Relaxed structures from a DFT study of a free-standing (111) film of 5 cation layers cut from monoclinic (P21/c) Hf0.5Zr0.5O2; Hf and Zr in alternate planes, with 6 H2O taken up on each face per 49 Å² cell

They can include metastable forms, forms that only their symmetry keeps from distorting, and reference structures, such as a clean host or a free molecule. Many lattices were held, and may come from another functional. Learned potentials proposed many of the starting structures, and made any amorphous part.

A film (24 H, 10 Hf, 52 O and 10 Zr atoms), relaxed in r2SCAN+rVV10:
96
Lattice="7.2949 0 0 -3.1298 6.7151 0 0 0 34.2" pbc="T T F"
H 4.053 3.201 7.012
O 3.934 2.889 7.913
O 0.179 5.707 7.854
H -0.569 6.203 8.217
H 3.978 3.696 8.537
H 0.183 4.932 8.45
H 4.721 1.533 8.582
H 1.293 6.709 8.615
H 2.398 2.354 8.654
O 4.99 0.7 9.031
H 0.877 2.67 9.026
O 1.606 2.015 9.12
H -1.326 3.695 9.309
H 3.307 5.384 9.261
O 3.96 4.761 9.611
O -0.446 3.585 9.687
H -2.064 5.697 9.907
H -0.441 2.06 10.232
O -1.236 6.122 10.274
O 1.619 5.38 10.648
O -0.314 1.228 10.771
O 3.557 2.109 11.013
Zr 5.055 0.597 11.338
Zr 1.748 1.19 11.334
Hf -0.162 4.683 11.518
Hf 3.198 4.191 11.557
O 1.296 3.21 11.947
O 5.221 4.189 12.053
O 0.07 6.616 12.379
O 3.11 5.988 12.561
O 5.466 1.631 13.121
O 1.118 0.993 13.349
O 3.257 3.437 13.569
O -0.138 4.393 13.724
Zr 5.253 3.408 14.068
Zr 1.387 2.951 14.214
Hf 6.521 0.251 14.332
Hf -0.486 6.482 14.444
O -2.377 5.535 14.782
O 1.511 6.489 14.935
O -0.475 2.197 15.201
O 2.427 1.512 15.453
O 1.824 3.947 15.95
O 4.67 3.257 16.16
O -0.418 5.634 16.389
O 3.449 6.679 16.573
Zr -2.326 5.218 17.006
Zr 1.564 5.7 16.957
Hf 6.224 2.051 17.241
Hf 2.826 2.538 17.193
O 4.332 1.094 17.616
O 0.921 2.102 17.772
O 3.117 4.485 18.062
O -1.289 3.794 18.256
O -1.886 6.231 18.747
O 0.965 5.541 19.018
O 6.287 1.241 19.222
O 2.864 2.242 19.407
Zr 0.979 1.271 19.751
Zr 4.4 0.789 19.867
Hf -0.889 4.804 19.986
Hf 2.537 4.337 20.126
O 0.623 3.382 20.468
O 4.536 4.318 20.604
O 2.502 0.036 20.87
O 2.358 6.11 21.077
O 4.715 1.759 21.633
O 0.419 1.128 21.838
O 2.573 3.543 22.115
O -0.808 4.565 22.245
Zr 0.654 3.083 22.694
Zr 4.591 3.57 22.65
Hf 5.875 0.438 22.842
Hf -1.254 6.565 22.861
O 4.225 5.664 23.187
O 0.818 6.536 23.388
O 6.168 2.369 23.562
O 1.752 1.608 23.932
H 0.95 5.739 23.965
H 2.573 2.038 24.306
O 0.962 4.183 24.54
O 3.819 2.992 24.627
H 1.832 4.056 24.937
H 4.476 2.365 24.958
O -1.091 5.731 25.016
O 5.921 0.318 25.118
H -0.353 5.086 25.133
H 6.475 1.032 25.539
H -1.88 5.413 25.504
H 3.083 6.206 25.563
H 3.845 4.068 25.677
H 0.275 2.818 25.777
H 1.039 1.544 25.885
O 0.304 2.006 26.317
O 3.914 4.898 26.273
H 3.816 4.623 27.188

A film (24 H, 10 Hf, 52 O and 10 Zr atoms), relaxed in r2SCAN+rVV10:
96
Lattice="7.2949 0 0 -3.1298 6.7151 0 0 0 34.2" pbc="T T F"
H 4.036 3.182 7.016
O 3.92 2.871 7.917
O 0.196 5.677 7.856
H -0.555 6.18 8.204
H 3.972 3.678 8.541
H 0.19 4.909 8.46
H 4.714 1.517 8.588
H 1.303 6.689 8.621
H 2.394 2.338 8.657
O 4.991 0.687 9.036
H 0.874 2.652 9.034
O 1.604 1.998 9.127
H -1.327 3.679 9.321
H 3.315 5.369 9.267
O 3.967 4.745 9.616
O -0.447 3.567 9.697
H -2.053 5.684 9.909
H -0.437 2.038 10.238
O -1.226 6.107 10.276
O 1.625 5.364 10.652
O -0.309 1.206 10.776
O 3.563 2.094 11.016
Zr 5.059 0.581 11.345
Zr 1.754 1.175 11.339
Hf -0.156 4.669 11.523
Hf 3.204 4.176 11.562
O 1.3 3.195 11.951
O 5.225 4.18 12.06
O 0.076 6.603 12.385
O 3.107 5.969 12.572
O 5.477 1.62 13.123
O 1.123 0.978 13.354
O 3.263 3.412 13.572
O -0.131 4.381 13.728
Zr 5.258 3.396 14.074
Zr 1.391 2.939 14.219
Hf 6.527 0.24 14.337
Hf -0.483 6.467 14.449
O -2.373 5.521 14.787
O 1.513 6.488 14.942
O -0.47 2.187 15.207
O 2.419 1.494 15.465
O 1.839 3.94 15.947
O 4.675 3.244 16.165
O -0.411 5.603 16.389
O 3.457 6.67 16.574
Zr -2.322 5.207 17.012
Zr 1.569 5.692 16.961
Hf 6.228 2.039 17.247
Hf 2.83 2.528 17.195
O 4.333 1.083 17.62
O 0.92 2.112 17.782
O 3.12 4.48 18.062
O -1.309 3.773 18.279
O -1.858 6.234 18.738
O 0.967 5.533 19.021
O 6.296 1.187 19.213
O 2.873 2.24 19.405
Zr 0.981 1.267 19.756
Zr 4.4 0.786 19.872
Hf -0.893 4.806 19.994
Hf 2.533 4.33 20.118
O 0.613 3.373 20.461
O 4.521 4.36 20.613
O 2.501 0.049 20.882
O 2.303 6.081 21.118
O 4.8 1.788 21.601
O 0.396 1.12 21.84
O 2.58 3.463 22.073
O -0.812 4.567 22.242
Zr 0.652 3.093 22.682
Zr 4.568 3.57 22.654
Hf 5.879 0.428 22.846
Hf -1.272 6.571 22.876
O 4.207 5.648 23.182
O 0.792 6.651 23.409
O 6.145 2.381 23.608
O 1.632 1.599 23.965
H 0.953 5.846 23.974
H 2.42 2.012 24.392
O 1.046 4.257 24.422
O 3.745 3.022 24.622
H 1.877 4.03 24.855
H 4.306 2.322 24.979
O -1.057 5.675 24.959
O 5.957 0.201 25.13
H -0.311 5.037 25.066
H -0.88 2.724 25.212
H -1.83 5.371 25.487
H 3.242 6.156 25.588
H 6.19 1.003 25.655
H 3.935 4.065 25.699
O -0.858 2.617 26.204
O 4.072 4.865 26.321
H 0.073 2.747 26.412
H 4.31 4.519 27.184

A film (24 H, 10 Hf, 52 O and 10 Zr atoms), relaxed in r2SCAN+rVV10:
96
Lattice="7.2949 0 0 -3.1298 6.7151 0 0 0 34.2" pbc="T T F"
H 4.031 3.192 7.013
O 3.92 2.88 7.914
O 0.187 5.692 7.854
H -0.562 6.191 8.211
H 3.971 3.687 8.538
H 0.188 4.92 8.454
H 4.715 1.527 8.583
H 1.298 6.7 8.617
H 2.393 2.347 8.654
O 4.989 0.696 9.031
H 0.873 2.663 9.029
O 1.602 2.009 9.122
H -1.328 3.692 9.315
H 3.312 5.378 9.261
O 3.964 4.755 9.611
O -0.447 3.58 9.691
H -2.059 5.693 9.906
H -0.44 2.055 10.234
O -1.232 6.118 10.274
O 1.623 5.375 10.648
O -0.313 1.223 10.773
O 3.559 2.105 11.013
Zr 5.057 0.593 11.339
Zr 1.751 1.186 11.335
Hf -0.159 4.68 11.519
Hf 3.201 4.188 11.558
O 1.299 3.206 11.948
O 5.224 4.186 12.054
O 0.074 6.613 12.38
O 3.112 5.984 12.562
O 5.469 1.628 13.121
O 1.122 0.99 13.35
O 3.26 3.433 13.57
O -0.134 4.39 13.725
Zr 5.256 3.405 14.069
Zr 1.391 2.949 14.215
Hf 6.525 0.248 14.332
Hf -0.483 6.479 14.445
O -2.374 5.533 14.783
O 1.514 6.487 14.936
O -0.471 2.194 15.201
O 2.43 1.51 15.453
O 1.827 3.945 15.951
O 4.674 3.255 16.161
O -0.415 5.633 16.39
O 3.453 6.677 16.574
Zr -2.323 5.216 17.006
Zr 1.568 5.698 16.957
Hf 6.229 2.05 17.242
Hf 2.83 2.536 17.194
O 4.337 1.093 17.617
O 0.925 2.099 17.772
O 3.121 4.483 18.062
O -1.283 3.793 18.255
O -1.883 6.228 18.748
O 0.97 5.54 19.018
O 6.291 1.243 19.224
O 2.869 2.24 19.408
Zr 0.984 1.269 19.752
Zr 4.405 0.788 19.868
Hf -0.885 4.803 19.986
Hf 2.542 4.336 20.126
O 0.629 3.38 20.468
O 4.541 4.313 20.604
O 2.507 0.034 20.87
O 2.365 6.11 21.075
O 4.717 1.756 21.636
O 0.424 1.126 21.838
O 2.578 3.544 22.116
O -0.803 4.563 22.244
Zr 0.658 3.081 22.693
Zr 4.596 3.569 22.65
Hf 5.881 0.436 22.841
Hf -1.248 6.563 22.862
O 4.231 5.662 23.187
O 0.824 6.531 23.387
O 6.173 2.367 23.561
O 1.758 1.607 23.929
H 0.956 5.735 23.965
H 2.577 2.037 24.307
O 0.966 4.178 24.541
O 3.824 2.992 24.628
H 1.837 4.054 24.937
H 4.482 2.364 24.958
O -1.085 5.73 25.017
O 5.929 0.316 25.116
H -0.347 5.085 25.133
H 6.479 1.034 25.537
H -1.874 5.412 25.505
H 3.094 6.205 25.562
H 3.851 4.067 25.677
H 0.281 2.821 25.766
H 1.041 1.544 25.907
O 0.299 2.016 26.319
O 3.921 4.898 26.273
H 3.815 4.623 27.187
